Relaxed structures from a DFT study of Ga on Ti's site in TiSi2 (Fddd)

They can include metastable forms and reference structures, such as a clean host or a free molecule. Learned potentials proposed many of the starting structures, and made any amorphous part.

A periodic cell (GaSi64Ti31), relaxed in PBEsol:
96
Lattice="0 8.1787 -8.4994 0 -8.1787 -8.4994 -9.5211 8.1787 0" pbc="T T T"
Si -1.191 -0.692 -14.876
Ti -1.191 2.047 -14.876
Si -3.583 3.387 -14.877
Si -5.948 4.81 -14.877
Ti -8.335 6.147 -14.877
Si -8.321 8.885 -14.877
Si -2.391 1.339 -12.764
Si -4.763 2.757 -12.76
Ti -7.155 4.081 -12.754
Ti -2.389 4.086 -12.76
Si -9.518 5.422 -12.752
Si -4.767 5.422 -12.753
Si -7.137 6.849 -12.753
Ti -9.514 8.186 -12.761
Si -7.141 9.515 -12.76
Si -9.513 10.932 -12.764
Si -2.38 -1.327 -12.745
Si -1.197 -4.809 -10.603
Ti -1.19 -2.043 -10.626
Si -3.565 -0.703 -10.623
Si -5.952 0.696 -10.626
Si -1.197 0.724 -10.649
Ti -8.333 2.042 -10.61
Ti -3.57 2.042 -10.64
Si -5.952 3.372 -10.626
Si -1.186 3.369 -10.648
Si -8.334 4.796 -10.62
Si -3.569 4.795 -10.632
Ti -5.952 6.136 -10.626
Ti -1.192 6.135 -10.626
Si -8.335 7.477 -10.632
Si -3.569 7.476 -10.62
Si -5.952 8.9 -10.626
Ti -8.334 10.229 -10.64
Si -8.339 12.974 -10.622
Si -2.393 2.808 -8.56
Si -9.511 9.463 -8.561
Si -2.391 -5.425 -8.487
Ti -4.758 -4.082 -8.505
Si -2.38 -2.759 -8.507
Si -4.759 -1.338 -8.504
Ti -7.145 -0.004 -8.506
Ti -2.367 0.003 -8.499
Si -9.513 1.339 -8.487
Si -4.769 1.347 -8.521
Si -7.14 2.758 -8.491
Ti -9.514 4.086 -8.492
Ti -4.747 4.08 -8.497
Ti -0.016 4.089 -8.498
Si -7.136 5.422 -8.499
Si -2.385 5.419 -8.5
Si -4.767 6.849 -8.499
Si -9.518 6.852 -8.5
Si -0.003 6.852 -8.507
Ti -7.156 8.191 -8.498
Ti -2.389 8.186 -8.492
Si -4.763 9.514 -8.492
Si -7.135 10.924 -8.521
Si -7.145 13.609 -8.504
Si -1.191 -3.394 -6.377
Ti -3.568 -2.054 -6.377
Si -1.192 -0.841 -6.377
Si -5.956 -0.717 -6.378
Si -3.655 0.642 -6.404
Ti -5.924 2.046 -6.376
Ga -1.188 2.046 -6.366
Si -8.321 3.387 -6.374
Si -5.955 4.81 -6.376
Si -1.191 4.935 -6.377
Ti -8.335 6.125 -6.376
Ti -3.568 6.147 -6.376
Si -5.948 7.462 -6.376
Si -3.583 8.885 -6.375
Ti -5.978 10.225 -6.376
Si -8.247 11.631 -6.404
Si -3.654 3.45 -6.349
Si -8.249 8.821 -6.35
Si -2.385 -1.329 -4.253
Ti -4.748 0.012 -4.255
Ti -0.017 0.004 -4.256
Ti -2.366 4.089 -4.255
Si -0.003 -2.758 -4.246
Si -2.398 1.279 -4.19
Si -4.769 2.746 -4.231
Ti -7.145 4.097 -4.247
Si -4.758 5.431 -4.25
Si -7.145 6.841 -4.25
Ti -4.759 8.175 -4.248
Si -7.135 9.526 -4.231
Si -9.505 10.993 -4.189
Si -1.185 0.724 -2.104
Ti -3.57 2.05 -2.112
Si -5.952 3.397 -2.127
Si -3.565 4.795 -2.131
Ti -5.952 6.136 -2.127
Si -8.339 7.476 -2.131
